Relaxed point defects in Hf2Ge (I4/mcm)

Each is one defect in a periodic cell, named by the atoms that it adds and removes. Nearby atoms may have rearranged, and its site needn't be the most stable one. Unless it was free, the lattice is the bulk crystal's, which may come from another functional.

One interstitial O atom (Ge16Hf32O), relaxed in r2SCAN with the lattice free:
49
Lattice="0 0 10.596 6.6225 -6.6225 -5.298 6.6225 6.6225 5.298" pbc="T T T"
Ge 6.645 -6.574 -3.971
Hf 7.715 -4.331 -2.564
Ge 6.645 -6.591 -1.316
Ge 3.315 -3.261 -1.316
Ge 9.975 -3.26 -1.316
Hf 5.617 -4.288 -0.037
Hf 7.672 -2.233 -0.037
Hf 4.364 -0.98 0.011
Hf 10.983 -0.983 -0.007
Ge 6.645 -6.572 1.327
Ge 3.333 -3.261 1.327
Ge 9.957 -3.261 1.327
Ge 6.645 0.051 1.327
Hf 8.925 -0.98 2.643
Hf 7.676 2.338 2.645
Hf 7.672 -4.288 2.691
Hf 5.617 -2.233 2.691
Hf 2.307 -0.983 2.661
Hf 10.949 1.044 2.684
Hf 4.367 1.077 2.661
Ge 6.645 -6.591 3.97
Ge 3.315 -3.26 3.97
Ge 9.975 -3.261 3.97
Ge 6.645 0.07 3.97
Hf 5.574 -4.331 5.218
Hf 7.715 -2.19 5.218
Hf 10.99 -0.976 5.291
Hf 4.327 -0.943 5.269
Hf 2.303 1.081 5.309
Hf 8.929 1.085 5.291
Hf 5.621 2.331 5.307
Hf 7.668 4.393 5.307
Ge 3.332 -3.261 6.625
O 6.645 -3.261 6.625
Ge 9.958 -3.261 6.625
Ge 6.645 0.053 6.625
Hf 10.987 1.081 7.941
Hf 7.668 2.331 7.943
Hf 5.621 4.393 7.943
Hf 5.574 -2.19 8.032
Hf 2.3 -0.976 7.959
Hf 8.963 -0.943 7.982
Hf 4.36 1.085 7.959
Ge 6.645 0.07 9.28
Hf 2.34 1.044 10.567
Hf 8.922 1.077 10.589
Hf 5.614 2.338 10.606
Hf 7.676 4.385 10.606
Hf 5.614 4.385 13.241
